Relaxed surfaces of TiAl5Ru4 (Cmmm)

Miller indices refer to the conventional cell with roughly a = 14.2 Å, b = 4.4 Å, c = 4.4 Å. A slab's termination, or an adsorbate's site, needn't be the most stable one. Unless it was free, the lattice is the bulk crystal's, which may come from another functional.

A (100) slab (10 Al, 8 Ru and 2 Ti atoms), relaxed in RPBE:
20
Lattice="4.4212 0 0 0 4.4179 0 0 0 27.7346" pbc="T T F"
Al 0 0 7.413
Al 2.211 2.209 7.428
Ru 2.211 0 8.63
Ru 0 2.209 8.628
Ti 0 0 10.236
Al 2.211 2.209 10.229
Ru 2.211 0 11.778
Ru 0 2.209 11.776
Al 0 0 13.079
Al 2.211 2.209 13.056
Al 2.211 0 14.656
Al 0 2.209 14.678
Ru 0 0 15.957
Ru 2.211 2.209 15.959
Ti 2.211 0 17.499
Al 0 2.209 17.506
Ru 0 0 19.105
Ru 2.211 2.209 19.107
Al 2.211 0 20.322
Al 0 2.209 20.306

A (100) slab with H added as an adsorbate (20 Al, 1 H, 16 Ru and 4 Ti atoms), relaxed in RPBE with the first 20 atoms held:
41
Lattice="4.4212 4.4179 0 -4.4212 4.4179 0 0 0 27.7346" pbc="T T F"
Al 0 0 6.163
Al -2.211 2.209 6.178
Al 2.211 2.209 6.178
Al 0 4.418 6.163
Ru 0 2.209 7.378
Ru -2.211 4.418 7.38
Ru 2.211 4.418 7.38
Ru 0 6.627 7.378
Ti 0 0 8.986
Al -2.211 2.209 8.979
Al 2.211 2.209 8.979
Ti 0 4.418 8.986
Ru 0 2.209 10.526
Ru -2.211 4.418 10.528
Ru 2.211 4.418 10.528
Ru 0 6.627 10.526
Al 0 0 11.829
Al -2.211 2.209 11.806
Al 2.211 2.209 11.806
Al 0 4.418 11.829
Al 0 2.209 13.429
Al -2.211 4.418 13.401
Al 2.211 4.418 13.401
Al 0 6.627 13.424
Ru -2.211 2.209 14.689
Ru 2.211 2.209 14.689
Ru 0 4.419 14.686
Ru 0 8.835 14.686
Ti -2.211 4.418 16.248
Ti 2.211 4.418 16.248
Al 0 2.209 16.293
Al 0 6.627 16.254
Ru 0 0.014 17.83
Ru -2.197 2.209 17.834
Ru 2.197 2.209 17.834
Ru 0 4.404 17.83
Al 0 6.627 19.005
Al -2.211 4.418 19.05
Al 2.211 4.418 19.05
Al 0 2.209 19.33
H 0 2.209 20.95

A (100) slab with H added as an adsorbate (20 Al, 1 H, 16 Ru and 4 Ti atoms), relaxed in RPBE with the first 20 atoms held:
41
Lattice="4.4212 4.4179 0 -4.4212 4.4179 0 0 0 27.7346" pbc="T T F"
Al 0 0 6.163
Al -2.211 2.209 6.178
Al 2.211 2.209 6.178
Al 0 4.418 6.163
Ru 0 2.209 7.378
Ru -2.211 4.418 7.38
Ru 2.211 4.418 7.38
Ru 0 6.627 7.378
Ti 0 0 8.986
Al -2.211 2.209 8.979
Al 2.211 2.209 8.979
Ti 0 4.418 8.986
Ru 0 2.209 10.526
Ru -2.211 4.418 10.528
Ru 2.211 4.418 10.528
Ru 0 6.627 10.526
Al 0 0 11.829
Al -2.211 2.209 11.806
Al 2.211 2.209 11.806
Al 0 4.418 11.829
Al 0.001 2.209 13.427
Al -2.211 4.42 13.403
Al 2.211 4.416 13.403
Al 0 6.627 13.427
Ru 0 0 14.718
Ru -2.21 2.209 14.707
Ru 2.211 2.209 14.736
Ru 0 4.418 14.718
Ti -2.21 4.419 16.239
Ti 2.211 4.417 16.239
Al 0.017 2.209 16.256
Al -0.016 6.627 16.256
Ru -2.21 2.209 17.777
Ru 0 0 17.884
Ru 0.001 4.418 17.884
Ru 2.21 2.209 17.978
Al -0.074 2.209 19.055
Al -2.21 4.341 19.071
Al 2.211 4.495 19.072
Al 0.074 6.627 19.056
H 2.201 2.203 19.662

A (100) slab with CO added as an adsorbate (20 Al, 1 C, 1 O, 16 Ru and 4 Ti atoms), relaxed in RPBE with the first 20 atoms held:
42
Lattice="4.4212 4.4179 0 -4.4212 4.4179 0 0 0 27.7346" pbc="T T F"
Al 0 0 6.163
Al -2.211 2.209 6.178
Al 2.211 2.209 6.178
Al 0 4.418 6.163
Ru 0 2.209 7.378
Ru -2.211 4.418 7.38
Ru 2.211 4.418 7.38
Ru 0 6.627 7.378
Ti 0 0 8.986
Al -2.211 2.209 8.979
Al 2.211 2.209 8.979
Ti 0 4.418 8.986
Ru 0 2.209 10.526
Ru -2.211 4.418 10.528
Ru 2.211 4.418 10.528
Ru 0 6.627 10.526
Al 0 0 11.829
Al -2.211 2.209 11.806
Al 2.211 2.209 11.806
Al 0 4.418 11.829
Al 0 2.21 13.428
Al -2.21 4.419 13.403
Al 2.211 4.419 13.403
Al 0 6.628 13.427
Ru 0.001 0.002 14.703
Ru -2.209 2.21 14.705
Ru 2.21 2.21 14.705
Ru 0.001 4.418 14.703
Ti -2.21 4.42 16.246
Ti 2.212 4.42 16.246
Al 0.001 2.211 16.271
Al 0.001 6.629 16.255
Ru 0.002 0.018 17.849
Ru 0.002 4.407 17.848
Ru -2.195 2.212 17.852
Ru 2.198 2.212 17.851
Al 0.002 6.63 19.027
Al -2.209 4.421 19.062
Al 2.212 4.421 19.062
Al 0.002 2.213 19.159
C 0.006 2.221 21.196
O 0.009 2.225 22.353

A (100) slab with CO added as an adsorbate (20 Al, 1 C, 1 O, 16 Ru and 4 Ti atoms), relaxed in RPBE with the first 20 atoms held:
42
Lattice="4.4212 4.4179 0 -4.4212 4.4179 0 0 0 27.7346" pbc="T T F"
Al 0 0 6.163
Al -2.211 2.209 6.178
Al 2.211 2.209 6.178
Al 0 4.418 6.163
Ru 0 2.209 7.378
Ru -2.211 4.418 7.38
Ru 2.211 4.418 7.38
Ru 0 6.627 7.378
Ti 0 0 8.986
Al -2.211 2.209 8.979
Al 2.211 2.209 8.979
Ti 0 4.418 8.986
Ru 0 2.209 10.526
Ru -2.211 4.418 10.528
Ru 2.211 4.418 10.528
Ru 0 6.627 10.526
Al 0 0 11.829
Al -2.211 2.209 11.806
Al 2.211 2.209 11.806
Al 0 4.418 11.829
Al 0.006 2.209 13.423
Al -2.211 4.423 13.401
Al 2.211 4.413 13.401
Al -0.006 6.627 13.423
Ru 0 0 14.733
Ru 2.211 2.209 14.721
Ru 0 4.418 14.733
Ru -2.211 2.209 14.753
Ti -2.211 4.401 16.241
Ti 2.211 4.435 16.241
Al -0.02 2.209 16.255
Al 0.02 6.627 16.255
Ru 2.211 2.209 17.71
Ru 0 0 17.883
Ru 0 4.418 17.883
Ru -2.211 2.209 18.385
Al 0.193 2.209 19.092
Al 2.211 4.217 19.116
Al -2.211 4.619 19.116
Al -0.193 6.627 19.093
C -2.21 2.209 20.252
O -2.209 2.209 21.439
